Relaxed structures: Cmc21 HfGeTe4(010) on Pnma Sb2S3(100)

1 cell of HfGeTe4(010) on 1 of Sb2S3(100), with [100] along [010]; the film is strained by +1.7% and −3.5% in the plane and +1.1% along its normal. The learned potential PET-MAD placed the film on the substrate, for up to three pairs of terminations. DFT then relaxed up to 6 Å on each side of the interface, with the rest of the substrate held and the rest of the film rigid, and the same atoms of each slab alone.

The interface (6 Ge, 6 Hf, 24 S, 16 Sb and 24 Te atoms), relaxed in r2SCAN+rVV10:
76
Lattice="3.8389 0 0 0 11.2201 0 0 0 60.48" pbc="T T F"
S 0.951 2.081 6.957
Sb 2.872 0.428 7.646
S 2.871 4.945 7.698
S 0.956 9.772 8.773
Sb 0.952 3.829 8.885
Sb 2.875 7.598 9.634
S 2.874 1.307 9.917
S 0.954 6.249 10.668
Sb 0.949 10.801 11.009
S 2.873 9.023 11.685
S 0.96 3.47 12.687
Sb 2.879 5.224 13.339
S 2.879 0.681 13.611
S 0.96 6.979 14.46
Sb 0.96 1.948 14.705
Sb 2.879 9.272 15.36
S 2.879 4.241 15.605
S 0.96 10.539 16.454
Sb 0.96 5.997 16.726
S 2.879 7.751 17.378
S 0.96 2.14 18.409
Sb 2.879 0.387 19.061
S 2.879 4.929 19.333
S 0.96 9.851 20.181
Sb 0.96 3.662 20.426
Sb 2.879 7.558 21.082
S 2.879 1.369 21.327
S 0.96 6.291 22.175
Sb 0.96 10.834 22.447
S 2.879 9.08 23.099
S 0.983 3.461 24.139
Sb 2.907 5.217 24.776
S 2.901 0.682 25.062
S 0.983 6.978 25.911
Sb 0.982 1.939 26.165
Sb 2.905 9.292 26.801
S 2.903 4.244 27.032
S 0.984 10.562 27.863
Sb 0.983 6.039 28.177
S 2.903 7.748 28.845
Te 2.946 1.669 29.759
Te 2.94 4.109 31.027
Te 1.026 10.197 31.41
Hf 1.024 2.031 31.944
Te 1.027 6.783 33.032
Ge 2.944 9.788 33.191
Ge 1.027 4.188 33.838
Te 2.944 1.18 33.979
Hf 2.946 7.655 35.077
Te 2.947 4.595 35.631
Te 1.023 9.739 35.943
Te 1.029 7.336 37.276
Te 1.024 1.73 37.907
Te 1.026 4.132 39.239
Te 2.945 10.198 39.554
Hf 2.945 2.023 40.104
Te 2.946 6.768 41.234
Ge 1.024 9.786 41.347
Ge 2.946 4.179 42.021
Te 1.026 1.157 42.134
Hf 1.028 7.635 43.262
Te 1.028 4.595 43.814
Te 2.942 9.739 44.126
Te 2.948 7.336 45.459
Te 2.943 1.73 46.089
Te 2.945 4.132 47.422
Te 1.026 10.198 47.737
Hf 1.025 2.023 48.287
Te 1.028 6.754 49.376
Ge 2.943 9.773 49.52
Ge 1.028 4.156 50.191
Te 2.945 1.143 50.315
Hf 2.948 7.646 51.402
Te 2.948 4.575 51.985
Te 1.028 9.722 52.324
Te 1.032 7.268 53.563

The strained slab of Cmc21 HfGeTe4(010) alone (6 Ge, 6 Hf and 24 Te atoms), relaxed in r2SCAN+rVV10:
36
Lattice="3.8389 0 0 0 11.2201 0 0 0 38.4" pbc="T T F"
Te 2.953 1.671 7.303
Te 2.952 4.112 8.541
Te 1.031 10.215 8.883
Hf 1.033 2.051 9.47
Te 1.032 6.785 10.564
Ge 2.95 9.789 10.675
Ge 1.033 4.188 11.358
Te 2.952 1.163 11.495
Hf 2.95 7.658 12.594
Te 2.952 4.603 13.147
Te 1.028 9.747 13.459
Te 1.034 7.344 14.791
Te 1.029 1.738 15.422
Te 1.031 4.14 16.755
Te 2.95 10.206 17.07
Hf 2.95 2.031 17.62
Te 2.951 6.776 18.749
Ge 1.029 9.794 18.863
Ge 2.951 4.187 19.536
Te 1.031 1.166 19.65
Hf 1.033 7.643 20.777
Te 1.033 4.603 21.329
Te 2.947 9.747 21.641
Te 2.953 7.344 22.974
Te 2.949 1.738 23.605
Te 2.95 4.14 24.938
Te 1.031 10.206 25.252
Hf 1.03 2.031 25.802
Te 1.033 6.762 26.891
Ge 2.948 9.781 27.035
Ge 1.034 4.164 27.706
Te 2.95 1.151 27.83
Hf 2.953 7.654 28.917
Te 2.953 4.583 29.5
Te 1.033 9.73 29.839
Te 1.037 7.276 31.079
